Relaxed structures from a DFT study of these cases:
- tricarbonyl(1,3-cyclohexadiene)ruthenium adsorbed on a full inhibitor layer of butanal (bound by butanal → C4H7O* + ½ H2; 5.6 per nm²) on bare TiN(100)
- the reaction [C4H7O]* + Ru(chd)(CO)3 → [C4H7O]Ru(chd)(CO)2* + CO (Ru(chd)(CO)3 = tricarbonyl(1,3-cyclohexadiene)ruthenium) at a full inhibitor layer of butanal (bound by butanal → C4H7O* + ½ H2; 5.6 per nm²) on bare TiN(100)
- the reaction Ru(chd)(CO)3 → Ru(chd)(CO)2* + CO* (Ru(chd)(CO)3 = tricarbonyl(1,3-cyclohexadiene)ruthenium) at a full inhibitor layer of butanal (bound by butanal → C4H7O* + ½ H2; 5.6 per nm²) on bare TiN(100)
- tricarbonyl(1,3-cyclohexadiene)ruthenium adsorbed on a full inhibitor layer of butanal (bound by butanal → C4H7O* + ½ H2; 5.6 per nm²), less one molecule per cell, on bare TiN(100)
- the reaction Ru(chd)(CO)3 → Ru(chd)(CO)2* + CO* (Ru(chd)(CO)3 = tricarbonyl(1,3-cyclohexadiene)ruthenium) at a full inhibitor layer of butanal (bound by butanal → C4H7O* + ½ H2; 5.6 per nm²), less one molecule per cell, on bare TiN(100)
- the reaction Ru(chd)(CO)3 → C9H7O3Ru* + H* (by C-H scission, on the surface's metal atoms; Ru(chd)(CO)3 = tricarbonyl(1,3-cyclohexadiene)ruthenium) at a full inhibitor layer of butanal (bound by butanal → C4H7O* + ½ H2; 5.6 per nm²), less one molecule per cell, on bare TiN(100)
- the reaction [C4H7O]* + Ru(chd)(CO)3 → [C4H7O]Ru(chd)(CO)2* + CO (Ru(chd)(CO)3 = tricarbonyl(1,3-cyclohexadiene)ruthenium) at a full inhibitor layer of butanal (bound by butanal → C4H7O* + ½ H2; 5.6 per nm²), less one molecule per cell, on bare TiN(100)

They can include metastable forms and reference structures, such as a clean host or a free molecule. Learned potentials proposed many of the starting structures, and made any amorphous part.

A slab (C36H63N80O9Ti80), relaxed in r2SCAN+rVV10 with the first 80 atoms held:
268
Lattice="13.3585 0 0 0 13.3585 0 0 0 27.5" pbc="T T F"
N 0 0 6
N 6.679 0 6
Ti 4.676 0.668 6
Ti 11.355 0.668 6
N 2.672 1.336 6
N 9.351 1.336 6
Ti 0.668 2.004 6
Ti 7.347 2.004 6
N 5.343 2.672 6
N 12.023 2.672 6
Ti 3.34 3.34 6
Ti 10.019 3.34 6
N 1.336 4.008 6
N 8.015 4.008 6
Ti 6.011 4.676 6
Ti 12.691 4.676 6
N 4.008 5.343 6
N 10.687 5.343 6
Ti 2.004 6.011 6
Ti 8.683 6.011 6
N 0 6.679 6
N 6.679 6.679 6
Ti 4.676 7.347 6
Ti 11.355 7.347 6
N 2.672 8.015 6
N 9.351 8.015 6
Ti 0.668 8.683 6
Ti 7.347 8.683 6
N 5.343 9.351 6
N 12.023 9.351 6
Ti 3.34 10.019 6
Ti 10.019 10.019 6
N 1.336 10.687 6
N 8.015 10.687 6
Ti 6.011 11.355 6
Ti 12.691 11.355 6
N 4.008 12.023 6
N 10.687 12.023 6
Ti 2.004 12.691 6
Ti 8.683 12.691 6
Ti 0 0 8.112
Ti 6.679 0 8.112
N 4.676 0.668 8.112
N 11.355 0.668 8.112
Ti 2.672 1.336 8.112
Ti 9.351 1.336 8.112
N 0.668 2.004 8.112
N 7.347 2.004 8.112
Ti 5.343 2.672 8.112
Ti 12.023 2.672 8.112
N 3.34 3.34 8.112
N 10.019 3.34 8.112
Ti 1.336 4.008 8.112
Ti 8.015 4.008 8.112
N 6.011 4.676 8.112
N 12.691 4.676 8.112
Ti 4.008 5.343 8.112
Ti 10.687 5.343 8.112
N 2.004 6.011 8.112
N 8.683 6.011 8.112
Ti 0 6.679 8.112
Ti 6.679 6.679 8.112
N 4.676 7.347 8.112
N 11.355 7.347 8.112
Ti 2.672 8.015 8.112
Ti 9.351 8.015 8.112
N 0.668 8.683 8.112
N 7.347 8.683 8.112
Ti 5.343 9.351 8.112
Ti 12.023 9.351 8.112
N 3.34 10.019 8.112
N 10.019 10.019 8.112
Ti 1.336 10.687 8.112
Ti 8.015 10.687 8.112
N 6.011 11.355 8.112
N 12.691 11.355 8.112
Ti 4.008 12.023 8.112
Ti 10.687 12.023 8.112
N 2.004 12.691 8.112
N 8.683 12.691 8.112
Ti 4.671 0.647 10.22
Ti 11.367 0.668 10.226
N 2.674 1.336 10.224
N 9.353 1.333 10.247
Ti 0.659 1.968 10.21
Ti 7.35 2.026 10.216
N 5.344 2.665 10.242
N 12.021 2.676 10.232
Ti 3.362 3.355 10.194
Ti 10.005 3.352 10.217
N 1.33 4.007 10.229
Ti 6.016 4.672 10.242
Ti 12.661 4.698 10.216
Ti 2.032 6.027 10.232
Ti 8.707 6.003 10.234
N 0.002 6.682 10.242
Ti 4.673 7.344 10.233
Ti 11.343 7.36 10.239
Ti 0.649 8.682 10.234
Ti 7.353 8.705 10.237
Ti 3.367 10.02 10.226
Ti 10.026 9.999 10.228
N 1.338 10.68 10.236
Ti 6.004 11.332 10.218
Ti 12.685 11.362 10.225
N 10.683 12.02 10.239
Ti 1.997 12.685 10.219
Ti 8.678 12.673 10.221
N 6.68 13.356 10.235
N 8.012 4.012 10.272
N 4.017 5.345 10.262
N 10.689 5.351 10.268
N 6.69 6.682 10.27
N 2.67 8.023 10.255
N 9.345 8.013 10.275
N 5.347 9.341 10.275
N 12.023 9.353 10.276
N 8.017 10.688 10.269
N 4.007 12.022 10.261
N 0 13.351 10.263
Ti 6.671 0.005 12.209
Ti 2.667 1.329 12.201
Ti 12.041 2.668 12.217
Ti 1.348 4.014 12.198
Ti 0.017 6.677 12.247
Ti 1.327 10.695 12.214
Ti 10.695 12.042 12.225
N 4.672 0.673 12.327
N 11.353 0.679 12.348
Ti 9.34 1.333 12.304
N 0.677 2.012 12.315
N 7.324 1.979 12.293
Ti 5.327 2.675 12.3
N 3.31 3.315 12.254
N 10.048 3.339 12.275
N 6.037 4.672 12.338
N 12.716 4.666 12.335
N 8.678 5.988 12.296
Ti 6.679 6.664 12.3
N 4.681 7.316 12.307
N 11.365 7.354 12.333
Ti 2.68 7.998 12.328
N 0.68 8.692 12.342
N 7.327 8.697 12.3
N 3.321 10.04 12.272
N 10.024 10.037 12.308
N 6.004 11.365 12.316
N 12.696 11.371 12.318
N 2.001 12.694 12.315
N 8.687 12.709 12.315
Ti 3.989 5.328 12.433
N 2.005 6.001 12.359
Ti 8.016 3.985 12.456
Ti 10.69 5.33 12.535
Ti 9.371 8.027 12.475
Ti 5.347 9.356 12.464
Ti 8.015 10.707 12.536
Ti 4.003 12.04 12.529
Ti 0.003 0.012 12.556
Ti 12.033 9.363 12.586
O 4.046 4.912 14.338
O 9.112 7.98 14.326
O 4.954 9.221 14.339
O 0.022 0.086 14.411
O 8.227 3.571 14.363
O 10.699 5.334 14.372
O 12.011 9.455 14.399
O 7.923 10.838 14.367
O 3.909 12.086 14.386
H 0.149 7.175 14.513
H 0.554 2.679 14.676
C 9.119 2.672 14.724
H 7.925 0.926 14.752
C 8.932 1.323 14.83
H 3.537 2.336 14.846
C 4.873 3.966 14.75
H 3.612 6.947 14.788
C 3.72 9.055 14.765
C 4.574 2.655 14.942
H 10.115 3.076 14.947
C 3.062 7.871 14.921
H 5.896 4.284 14.964
H 7.833 5.717 14.976
H 1.274 5.841 14.951
C 7.973 7.824 14.988
H 3.194 9.979 15.02
H 10.965 0.739 15.138
H 6.22 11.696 15.139
H 9.821 12.759 15.105
H 2.645 0.13 15.21
C 7.346 6.654 15.237
H 5.533 0.758 15.263
C 0.789 6.752 15.306
H 11.294 7.04 15.32
H 7.536 8.75 15.359
C 7.184 11.248 15.398
C 3.217 12.577 15.413
C 9.967 0.431 15.456
C 0.006 0.835 15.508
C 10.95 6.019 15.483
C 0.272 2.151 15.584
H 6.535 2.183 15.566
C 5.531 1.772 15.684
H 5.283 6.238 15.668
C 11.724 9.774 15.663
C 1.813 7.788 15.753
H 1.336 8.77 15.835
H 10.768 9.38 16.01
H 0.11 10.861 15.983
H 0.108 6.483 16.113
C 6.17 6.625 16.169
H 13.1 0.281 16.414
H 2.008 4.125 16.384
C 12.547 10.494 16.435
H 5.923 7.652 16.457
C 3.179 12.019 16.632
C 10.808 5.534 16.722
C 7.559 11.065 16.67
H 12.875 3.758 16.752
H 2.123 7.516 16.772
H 8.504 10.556 16.847
H 3.751 11.11 16.808
C 0.241 2.939 16.852
H 10.417 4.528 16.862
C 9.894 0.452 16.983
H 6.773 4.772 17.135
C 5.195 1.698 17.174
C 1.607 3.532 17.21
H 8.9 0.162 17.329
H 4.198 1.286 17.328
H 10.106 1.457 17.357
H 2.332 2.744 17.422
C 6.44 5.777 17.412
H 10.62 13.121 17.419
H 2.064 0.229 17.541
H 5.862 12.017 17.52
H 5.226 2.696 17.618
H 11.669 7.253 17.619
H 5.909 1.061 17.702
H 13.24 2.303 17.67
C 6.728 11.434 17.85
C 2.381 12.566 17.772
C 11.166 6.331 17.934
C 12.338 10.801 17.884
H 1.458 11.985 17.888
H 5.538 5.676 18.022
H 7.223 6.22 18.028
H 5.598 9.587 18.014
H 10.178 10.9 17.995
H 12.474 11.879 18.046
H 1.539 4.18 18.087
H 9.259 7.305 18.256
H 10.835 9.301 18.35
H 11.895 5.775 18.539
H 13.154 10.334 18.455
C 11.004 10.372 18.474
H 7.303 12.079 18.528
C 6.258 10.203 18.63
C 9.961 6.678 18.809
H 7.108 9.58 18.924
H 9.427 5.775 19.113
C 3.134 12.521 19.101
H 4.055 13.105 19.059
H 3.405 11.493 19.351
H 5.72 10.488 19.536
H 10.967 10.594 19.541
H 10.265 7.211 19.713
H 2.519 12.913 19.914

A slab (C45H71N80O12RuTi80), relaxed in r2SCAN+rVV10 with the first 80 atoms held:
289
Lattice="13.3585 0 0 0 13.3585 0 0 0 30" pbc="T T F"
N 0 0 6
N 6.679 0 6
Ti 4.676 0.668 6
Ti 11.355 0.668 6
N 2.672 1.336 6
N 9.351 1.336 6
Ti 0.668 2.004 6
Ti 7.347 2.004 6
N 5.343 2.672 6
N 12.023 2.672 6
Ti 3.34 3.34 6
Ti 10.019 3.34 6
N 1.336 4.008 6
N 8.015 4.008 6
Ti 6.011 4.676 6
Ti 12.691 4.676 6
N 4.008 5.343 6
N 10.687 5.343 6
Ti 2.004 6.011 6
Ti 8.683 6.011 6
N 0 6.679 6
N 6.679 6.679 6
Ti 4.676 7.347 6
Ti 11.355 7.347 6
N 2.672 8.015 6
N 9.351 8.015 6
Ti 0.668 8.683 6
Ti 7.347 8.683 6
N 5.343 9.351 6
N 12.023 9.351 6
Ti 3.34 10.019 6
Ti 10.019 10.019 6
N 1.336 10.687 6
N 8.015 10.687 6
Ti 6.011 11.355 6
Ti 12.691 11.355 6
N 4.008 12.023 6
N 10.687 12.023 6
Ti 2.004 12.691 6
Ti 8.683 12.691 6
Ti 0 0 8.112
Ti 6.679 0 8.112
N 4.676 0.668 8.112
N 11.355 0.668 8.112
Ti 2.672 1.336 8.112
Ti 9.351 1.336 8.112
N 0.668 2.004 8.112
N 7.347 2.004 8.112
Ti 5.343 2.672 8.112
Ti 12.023 2.672 8.112
N 3.34 3.34 8.112
N 10.019 3.34 8.112
Ti 1.336 4.008 8.112
Ti 8.015 4.008 8.112
N 6.011 4.676 8.112
N 12.691 4.676 8.112
Ti 4.008 5.343 8.112
Ti 10.687 5.343 8.112
N 2.004 6.011 8.112
N 8.683 6.011 8.112
Ti 0 6.679 8.112
Ti 6.679 6.679 8.112
N 4.676 7.347 8.112
N 11.355 7.347 8.112
Ti 2.672 8.015 8.112
Ti 9.351 8.015 8.112
N 0.668 8.683 8.112
N 7.347 8.683 8.112
Ti 5.343 9.351 8.112
Ti 12.023 9.351 8.112
N 3.34 10.019 8.112
N 10.019 10.019 8.112
Ti 1.336 10.687 8.112
Ti 8.015 10.687 8.112
N 6.011 11.355 8.112
N 12.691 11.355 8.112
Ti 4.008 12.023 8.112
Ti 10.687 12.023 8.112
N 2.004 12.691 8.112
N 8.683 12.691 8.112
N 6.677 0.001 10.232
Ti 4.653 0.648 10.226
Ti 11.372 0.674 10.228
N 2.673 1.343 10.233
N 9.357 1.332 10.242
Ti 0.665 1.974 10.228
Ti 7.359 2.027 10.205
N 5.343 2.665 10.234
N 12.026 2.676 10.238
Ti 10.018 3.349 10.225
Ti 3.35 3.356 10.225
Ti 6.013 4.674 10.222
Ti 12.671 4.706 10.25
Ti 8.718 5.998 10.229
N 0.001 6.679 10.211
Ti 4.665 7.344 10.221
Ti 0.637 8.662 10.248
Ti 7.354 8.713 10.225
Ti 3.37 10.034 10.218
Ti 10.023 9.992 10.225
N 1.339 10.68 10.239
Ti 6.008 11.334 10.21
Ti 12.687 11.359 10.224
N 10.685 12.019 10.238
Ti 1.999 12.702 10.227
Ti 8.682 12.67 10.215
N 1.331 4.007 10.255
N 8.017 4.012 10.266
N 4.011 5.346 10.26
N 10.693 5.349 10.278
Ti 2.008 6.023 10.259
N 6.69 6.684 10.252
Ti 11.362 7.354 10.27
N 2.665 8.027 10.252
N 9.346 8.009 10.273
N 5.347 9.344 10.262
N 12.021 9.351 10.275
N 8.019 10.688 10.266
N 4.007 12.025 10.264
N 0 13.35 10.273
Ti 6.67 0.004 12.199
Ti 1.359 4.017 12.249
Ti 6.662 6.666 12.242
Ti 1.332 10.685 12.216
Ti 10.687 12.036 12.22
N 4.688 0.68 12.327
N 11.347 0.66 12.341
Ti 2.665 1.314 12.273
Ti 9.333 1.33 12.295
N 0.67 1.997 12.311
N 7.326 1.979 12.268
Ti 5.35 2.693 12.253
Ti 12.045 2.658 12.28
N 3.33 3.34 12.306
N 10.038 3.332 12.273
N 6.035 4.673 12.322
N 12.7 4.65 12.316
N 8.674 5.976 12.303
Ti 0.011 6.682 12.309
N 4.683 7.336 12.285
N 11.334 7.364 12.333
Ti 2.689 8.019 12.289
N 0.68 8.71 12.348
N 7.327 8.689 12.291
N 3.334 10.033 12.278
N 10.013 10.034 12.303
N 12.688 11.35 12.312
N 6.014 11.369 12.293
N 2.001 12.678 12.319
N 8.685 12.706 12.307
N 2.028 6.009 12.376
Ti 8.013 3.998 12.46
Ti 4.002 5.341 12.482
Ti 9.345 8.009 12.48
Ti 5.359 9.35 12.453
Ti 8.017 10.714 12.545
Ti 4.011 12.025 12.534
Ti 10.688 5.32 12.569
Ti 12.019 9.371 12.59
Ti 13.35 13.343 12.595
H 4.432 2.655 14.3
O 8.182 3.557 14.338
O 9.073 7.933 14.307
O 5.127 9.293 14.32
O 10.701 5.238 14.421
O 4.231 5.284 14.381
C 13.258 6.457 14.428
H 3.166 7.491 14.411
O 11.93 9.421 14.433
O 7.958 10.875 14.379
O 4.003 12.095 14.375
O 13.329 13.276 14.42
O 2.549 1.418 14.504
O 12.26 2.727 14.542
H 7.835 0.891 14.722
C 9.052 2.629 14.682
C 8.844 1.285 14.794
H 10.055 2.993 14.889
H 7.161 6.141 14.99
C 3.024 8.414 14.987
H 10.875 0.693 15.132
C 5.04 3.149 15.055
C 4.067 9.265 15.09
H 9.722 12.722 15.105
C 2.116 2.28 15.169
C 13.148 3.152 15.184
C 4.905 4.482 15.186
C 8.115 8.029 15.212
H 6.17 11.211 15.308
C 9.871 0.397 15.441
H 11.296 7.753 15.432
H 0.95 8.817 15.377
H 6.239 1.471 15.535
O 13.154 6.256 15.541
C 7.162 7.119 15.479
C 11.417 8.829 15.513
C 7.243 11.129 15.475
H 2.322 12.296 15.524
C 3.413 12.357 15.533
C 10.145 5.362 15.624
H 9.345 6.092 15.685
C 13.236 13.213 15.747
H 8.144 8.946 15.794
C 1.844 8.462 15.909
H 4.064 10.023 15.874
H 13.286 11.133 15.923
H 5.372 4.985 16.034
C 5.672 2.244 16.06
H 13.184 0.827 16.235
Ru 1.261 3.516 16.223
H 5.16 7.102 16.228
H 1.609 7.442 16.201
C 13.235 12.079 16.458
H 4.873 1.683 16.564
H 7.321 3.532 16.613
C 6.158 7.408 16.557
C 11.026 9.446 16.633
H 5.15 12.762 16.614
H 11.241 3.889 16.668
C 10.461 4.644 16.715
H 2.909 5.718 16.746
H 6.105 8.493 16.688
H 11.09 10.528 16.697
C 7.786 11.211 16.699
C 4.071 12.682 16.654
H 8.864 11.103 16.788
H 2.213 10.342 16.95
C 9.769 0.453 16.966
C 6.568 2.907 17.095
C 2.033 9.289 17.171
H 8.741 0.283 17.29
H 10.077 1.438 17.329
H 10.401 13.051 17.431
H 10.46 7.607 17.514
H 3.868 3.433 17.61
H 7.08 2.151 17.693
H 5.944 11.173 17.749
H 2.295 13.035 17.731
H 6 3.536 17.786
C 2.889 3.856 17.8
H 12.7 5.162 17.807
C 2.769 5.354 17.778
H 8.925 5.549 17.848
H 6.552 5.682 17.841
C 10.437 8.672 17.769
H 2.883 8.921 17.755
H 1.136 9.231 17.792
C 6.479 6.769 17.909
H 9.377 8.931 17.884
C 3.371 13.023 17.927
C 0.346 4.798 17.962
C 9.67 4.761 17.98
H 1.145 6.789 17.958
C 6.993 11.396 17.953
C 13.157 12.017 17.952
H 9.1 3.834 18.131
H 3.65 0.687 18.219
H 12.311 11.381 18.235
C 1.898 2.997 18.288
C 0.541 3.457 18.301
C 1.414 5.801 18.325
H 3.598 5.802 18.342
H 7.437 7.136 18.287
H 0.675 11.477 18.331
H 7.022 12.447 18.281
H 12.16 0.545 18.375
H 0.556 0.618 18.478
H 2.127 1.965 18.507
H 13.089 2.767 18.5
H 5.712 7.014 18.65
C 13.048 13.348 18.68
H 7.386 9.464 18.862
H 3.462 11.065 18.876
H 12.189 8.617 19.057
C 11.134 8.9 19.11
C 7.478 10.524 19.108
C 3.67 12.109 19.118
C 10.479 5.024 19.249
H 11.041 5.957 19.179
H 8.527 10.723 19.339
H 11.194 4.22 19.44
H 1.465 5.877 19.419
H 11.088 9.951 19.407
H 4.716 12.181 19.42
H 12.992 13.19 19.758
H 10.662 8.315 19.903
H 6.894 10.712 20.012
H 3.057 12.388 19.979
H 9.82 5.092 20.117

A slab (C45H71N80O12RuTi80), relaxed in r2SCAN+rVV10 with the first 80 atoms held:
289
Lattice="13.3585 0 0 0 13.3585 0 0 0 30" pbc="T T F"
N 0 0 6
N 6.679 0 6
Ti 4.676 0.668 6
Ti 11.355 0.668 6
N 2.672 1.336 6
N 9.351 1.336 6
Ti 0.668 2.004 6
Ti 7.347 2.004 6
N 5.343 2.672 6
N 12.023 2.672 6
Ti 3.34 3.34 6
Ti 10.019 3.34 6
N 1.336 4.008 6
N 8.015 4.008 6
Ti 6.011 4.676 6
Ti 12.691 4.676 6
N 4.008 5.343 6
N 10.687 5.343 6
Ti 2.004 6.011 6
Ti 8.683 6.011 6
N 0 6.679 6
N 6.679 6.679 6
Ti 4.676 7.347 6
Ti 11.355 7.347 6
N 2.672 8.015 6
N 9.351 8.015 6
Ti 0.668 8.683 6
Ti 7.347 8.683 6
N 5.343 9.351 6
N 12.023 9.351 6
Ti 3.34 10.019 6
Ti 10.019 10.019 6
N 1.336 10.687 6
N 8.015 10.687 6
Ti 6.011 11.355 6
Ti 12.691 11.355 6
N 4.008 12.023 6
N 10.687 12.023 6
Ti 2.004 12.691 6
Ti 8.683 12.691 6
Ti 0 0 8.112
Ti 6.679 0 8.112
N 4.676 0.668 8.112
N 11.355 0.668 8.112
Ti 2.672 1.336 8.112
Ti 9.351 1.336 8.112
N 0.668 2.004 8.112
N 7.347 2.004 8.112
Ti 5.343 2.672 8.112
Ti 12.023 2.672 8.112
N 3.34 3.34 8.112
N 10.019 3.34 8.112
Ti 1.336 4.008 8.112
Ti 8.015 4.008 8.112
N 6.011 4.676 8.112
N 12.691 4.676 8.112
Ti 4.008 5.343 8.112
Ti 10.687 5.343 8.112
N 2.004 6.011 8.112
N 8.683 6.011 8.112
Ti 0 6.679 8.112
Ti 6.679 6.679 8.112
N 4.676 7.347 8.112
N 11.355 7.347 8.112
Ti 2.672 8.015 8.112
Ti 9.351 8.015 8.112
N 0.668 8.683 8.112
N 7.347 8.683 8.112
Ti 5.343 9.351 8.112
Ti 12.023 9.351 8.112
N 3.34 10.019 8.112
N 10.019 10.019 8.112
Ti 1.336 10.687 8.112
Ti 8.015 10.687 8.112
N 6.011 11.355 8.112
N 12.691 11.355 8.112
Ti 4.008 12.023 8.112
Ti 10.687 12.023 8.112
N 2.004 12.691 8.112
N 8.683 12.691 8.112
N 6.677 0.001 10.232
Ti 4.653 0.648 10.227
Ti 11.371 0.675 10.227
N 2.672 1.343 10.231
N 9.355 1.334 10.243
Ti 0.664 1.976 10.226
Ti 7.355 2.027 10.205
N 5.342 2.665 10.235
N 12.024 2.677 10.236
Ti 3.35 3.356 10.224
Ti 10.016 3.35 10.222
Ti 6.011 4.674 10.221
Ti 12.67 4.703 10.245
Ti 8.715 6 10.226
N 0.002 6.677 10.212
Ti 4.666 7.344 10.222
Ti 0.638 8.662 10.246
Ti 7.355 8.714 10.227
Ti 3.371 10.032 10.221
Ti 10.028 9.992 10.226
N 1.34 10.679 10.239
Ti 6.007 11.335 10.212
Ti 12.688 11.361 10.227
N 10.686 12.019 10.238
Ti 2 12.7 10.226
Ti 8.682 12.671 10.214
N 1.33 4.007 10.258
N 8.015 4.013 10.264
N 4.01 5.346 10.261
N 10.69 5.348 10.276
Ti 2.009 6.021 10.259
N 6.69 6.684 10.255
Ti 11.36 7.349 10.264
N 2.666 8.026 10.253
N 9.347 8.01 10.27
N 5.348 9.344 10.262
N 12.022 9.35 10.275
N 8.021 10.689 10.268
N 4.007 12.024 10.265
N 0 13.351 10.271
Ti 6.669 0.005 12.201
Ti 1.333 10.688 12.217
Ti 10.691 12.04 12.219
N 4.685 0.676 12.327
N 11.344 0.663 12.34
Ti 2.661 1.309 12.269
Ti 9.329 1.335 12.297
N 0.666 1.998 12.304
N 7.325 1.981 12.268
Ti 5.348 2.69 12.264
Ti 12.041 2.661 12.278
N 3.323 3.34 12.297
N 10.035 3.336 12.271
Ti 1.356 4.02 12.258
N 6.035 4.673 12.315
N 12.696 4.654 12.312
N 8.671 5.981 12.296
Ti 0.006 6.676 12.306
Ti 6.667 6.667 12.251
N 4.684 7.332 12.286
N 11.332 7.353 12.317
Ti 2.687 8.016 12.291
N 0.679 8.707 12.35
N 7.334 8.692 12.293
N 3.335 10.029 12.286
N 10.025 10.035 12.319
N 6.014 11.369 12.298
N 12.691 11.356 12.313
N 2.001 12.677 12.318
N 8.686 12.71 12.306
N 2.025 6.008 12.384
Ti 8.005 4.003 12.455
Ti 4.005 5.339 12.477
Ti 9.357 8.011 12.473
Ti 5.361 9.348 12.452
Ti 8.018 10.718 12.535
Ti 4.011 12.022 12.544
Ti 10.681 5.32 12.581
Ti 12.028 9.366 12.583
Ti 13.349 13.348 12.594
H 4.329 2.628 14.202
O 8.163 3.588 14.336
O 9.109 7.925 14.308
O 5.169 9.268 14.322
O 4.266 5.242 14.379
O 10.658 5.239 14.423
C 13.143 6.578 14.441
H 3.213 7.46 14.403
O 11.982 9.378 14.43
O 7.976 10.898 14.377
O 3.989 12.082 14.386
O 13.331 13.31 14.414
O 2.523 1.385 14.494
O 12.214 2.756 14.516
H 7.809 0.947 14.735
C 9.039 2.667 14.683
C 8.825 1.325 14.799
C 4.996 3.05 14.947
H 10.04 3.04 14.878
C 3.081 8.366 15.005
C 2.085 2.277 15.119
C 13.116 3.203 15.125
C 4.919 4.383 15.137
H 7.438 5.926 15.096
C 8.085 7.953 15.149
C 4.121 9.218 15.11
H 9.701 12.757 15.078
H 10.849 0.729 15.158
H 10.252 9.984 15.344
H 6.167 11.172 15.29
C 9.841 0.424 15.442
H 6.055 1.261 15.393
H 1.019 8.771 15.419
C 7.265 6.937 15.47
C 11.201 9.472 15.511
C 7.24 11.117 15.467
H 2.276 12.214 15.501
C 3.364 12.29 15.539
O 12.949 6.503 15.555
H 7.932 8.914 15.633
C 10.326 5.528 15.678
C 13.186 13.224 15.736
H 9.887 6.512 15.807
H 13.224 11.144 15.844
C 5.542 2.067 15.929
C 1.91 8.391 15.938
H 4.127 9.963 15.908
H 5.422 4.827 15.997
H 13.116 0.83 16.24
Ru 1.243 3.543 16.151
H 5.235 6.849 16.162
H 1.671 7.36 16.197
H 4.69 1.553 16.397
C 13.146 12.069 16.41
C 6.218 7.173 16.518
H 7.274 3.194 16.567
H 10.978 3.762 16.642
C 10.513 4.739 16.747
H 6.127 8.252 16.677
C 11.535 8.964 16.703
C 7.765 11.192 16.698
C 3.993 12.582 16.685
H 5.072 12.678 16.671
H 12.486 8.453 16.797
H 8.845 11.128 16.798
C 9.71 0.439 16.965
C 6.454 2.626 17.007
H 3.09 5.728 16.957
H 2.271 10.249 17.014
C 2.114 9.188 17.217
H 8.678 0.253 17.266
H 10 1.417 17.359
H 10.339 13.031 17.422
H 6.877 1.818 17.607
H 3.803 3.312 17.593
H 5.918 3.291 17.69
H 12.722 5.213 17.692
H 6.726 5.429 17.731
H 5.913 11.055 17.715
C 2.838 3.768 17.777
H 9.826 8.273 17.791
H 2.983 8.821 17.772
H 2.195 12.804 17.767
C 0.347 4.805 17.876
C 2.807 5.266 17.915
C 6.545 6.5 17.852
C 10.65 8.989 17.912
H 1.236 9.104 17.863
C 6.954 11.287 17.948
C 12.953 11.943 17.887
H 9.457 6.042 18.043
H 1.23 6.759 18.013
H 10.167 9.965 18.014
C 3.27 12.873 17.957
C 10.099 5.161 18.123
H 12.03 11.376 18.061
H 3.473 0.556 18.247
C 1.797 2.923 18.195
C 0.464 3.442 18.191
H 12.098 0.531 18.348
H 12.976 2.784 18.348
H 7.452 6.93 18.284
H 0.387 11.3 18.293
H 6.958 12.313 18.346
H 1.972 1.87 18.363
H 8.499 3.712 18.376
C 1.424 5.747 18.361
H 0.482 0.436 18.589
H 3.581 5.586 18.626
H 5.736 6.632 18.575
H 10.971 5.476 18.713
H 7.467 9.313 18.693
C 12.907 13.239 18.683
C 9.386 4.06 18.904
H 3.507 10.933 18.92
H 10.044 3.198 19.049
C 7.443 10.345 19.048
H 11.889 7.676 19.106
C 3.648 11.99 19.149
C 11.41 8.655 19.19
H 12.196 9.389 19.385
H 8.451 10.609 19.374
H 4.692 12.135 19.431
H 1.384 5.784 19.457
H 12.749 13.031 19.743
H 9.081 4.412 19.892
H 6.787 10.391 19.92
H 3.033 12.235 20.018
H 10.747 8.63 20.057
